Relaxed crystal structures

FeMo2S4 (C2/c), relaxed in r2SCAN:
{"group": "C2/c", "cell": {"a": 11.9, "b": 6.557, "c": 13.024, "beta": 114.92}, "sites": [["Fe", "8f", 0.241, 0.1232, 0.2496], ["Mo", "8f", 0.0897, 0.1512, 0.9923], ["Mo", "8f", 0.0985, 0.401, 0.4939], ["S", "8f", 0.0177, 0.1283, 0.1344], ["S", "8f", 0.0387, 0.3808, 0.6466], ["S", "8f", 0.2348, 0.133, 0.8872], ["S", "8f", 0.2471, 0.3797, 0.3948]]}

Li4FeN2 (C2/m), relaxed in r2SCAN:
{"group": "C2/m", "cell": {"a": 8.989, "b": 6.577, "c": 6.322, "beta": 129.44}, "sites": [["Li", "8j", 0.0823, 0.1703, 0.3258], ["Li", "8j", 0.1852, 0.3402, 0.7843], ["Fe", "4i", 0.3448, 0, 0.8133], ["N", "4i", 0.1671, 0, 0.8545], ["N", "4i", 0.331, 0, 0.5194]]}

Li4FeN2 (Immm), relaxed in r2SCAN:
{"group": "Immm", "cell": {"a": 3.398, "b": 5.024, "c": 10.396}, "sites": [["Li", "8l", 0, 0.27, 0.322], ["Fe", "2a", 0, 0, 0], ["N", "4i", 0, 0, 0.1746]]}

Li4FeAs2 (Pma2), relaxed in r2SCAN:
{"group": "Pma2", "cell": {"a": 5.758, "b": 6.058, "c": 6.207}, "sites": [["Fe", "2a", 0, 0, 0], ["Li", "2a", 0, 0, 0.4677], ["Li", "2b", 0, 0.5, 0.0131], ["Li", "2b", 0, 0.5, 0.4546], ["Li", "2c", 0.25, 0.26, 0.7394], ["As", "2c", 0.25, 0.2373, 0.228], ["As", "2c", 0.25, 0.7561, 0.7491]]}

Li4FeAs2 (Pma2), relaxed in HSE06:
{"group": "Pma2", "cell": {"a": 5.757, "b": 6.071, "c": 6.214}, "sites": [["Fe", "2a", 0, 0, 0], ["Li", "2a", 0, 0, 0.4689], ["Li", "2b", 0, 0.5, 0.012], ["Li", "2b", 0, 0.5, 0.4543], ["Li", "2c", 0.25, 0.2628, 0.7373], ["As", "2c", 0.25, 0.2381, 0.2287], ["As", "2c", 0.25, 0.7541, 0.7474]]}

Li4FeSb2 (Pma2), relaxed in r2SCAN:
{"group": "Pma2", "cell": {"a": 6.132, "b": 6.542, "c": 6.638}, "sites": [["Fe", "2a", 0, 0, 0], ["Li", "2a", 0, 0, 0.469], ["Li", "2b", 0, 0.5, 0.0088], ["Li", "2b", 0, 0.5, 0.4651], ["Li", "2c", 0.25, 0.2436, 0.7481], ["Sb", "2c", 0.25, 0.2387, 0.2285], ["Sb", "2c", 0.25, 0.758, 0.7489]]}

Li4FeSb2 (P4222), relaxed in r2SCAN:
{"group": "P4_222", "cell": {"a": 6.569, "c": 5.95}, "sites": [["Fe", "2a", 0, 0, 0], ["Li", "2b", 0.5, 0.5, 0], ["Li", "2c", 0, 0.5, 0], ["Sb", "4n", 0.2412, 0.2412, 0.25], ["Li", "4o", 0.2435, 0.2435, 0.75]]}

Li4FeSb2 (P4122), relaxed in r2SCAN:
{"group": "P4_122", "cell": {"a": 6.579, "c": 12.263}, "sites": [["Fe", "4a", 0, 0.0219, 0], ["Li", "4a", 0, 0.4785, 0], ["Li", "4b", 0.5, 0.0321, 0], ["Li", "4b", 0.5, 0.478, 0], ["Li", "4c", 0.2374, 0.2374, 0.375], ["Sb", "8d", 0.2355, 0.2446, 0.1351]]}

FeSb2O4 (P42/mbc), relaxed in r2SCAN:
{"group": "P4_2/mbc", "cell": {"a": 8.658, "c": 5.882}, "sites": [["Fe", "4d", 0, 0.5, 0.25], ["Sb", "8h", 0.1755, 0.1651, 0], ["O", "8g", 0.6783, 0.1783, 0.25], ["O", "8h", 0.1009, 0.6384, 0]]}

FeGa2S4 (P-3m1), relaxed in r2SCAN:
{"group": "P-3m1", "cell": {"a": 3.657, "c": 12.453}, "sites": [["Fe", "1b", 0, 0, 0.5], ["Ga", "2d", "1/3", "2/3", 0.2196], ["S", "2d", "1/3", "2/3", 0.8613], ["S", "2d", "1/3", "2/3", 0.3964]]}

Li4FeSb2 (P4/nmm), relaxed in r2SCAN:
{"group": "P4/nmm", "origin": 2, "cell": {"a": 4.451, "c": 13.275}, "sites": [["Fe", "2a", 0.75, 0.25, 0], ["Li", "2b", 0.75, 0.25, 0.5], ["Li", "4f", 0.75, 0.25, 0.2391], ["Li", "2c", 0.25, 0.25, 0.3771], ["Sb", "2c", 0.25, 0.25, 0.1105], ["Sb", "2c", 0.25, 0.25, 0.6287]]}

Li4FeSb2 (Cm), relaxed in r2SCAN:
{"group": "Cm", "cell": {"a": 14.482, "b": 6.208, "c": 6.617, "beta": 116.82}, "sites": [["Li", "2a", 0, 0, 0], ["Li", "2a", 0.2577, 0, 0.7742], ["Li", "4b", 0.1272, 0.2761, 0.8802], ["Li", "4b", 0.1296, 0.2704, 0.3787], ["Li", "4b", 0.3787, 0.2457, 0.6004], ["Fe", "4b", 0.3783, 0.2667, 0.1491], ["Sb", "2a", 0.01, 0, 0.5045], ["Sb", "2a", 0.2509, 0, 0.2331], ["Sb", "2a", 0.4884, 0, 0.0046], ["Sb", "2a", 0.7656, 0, 0.7718]]}
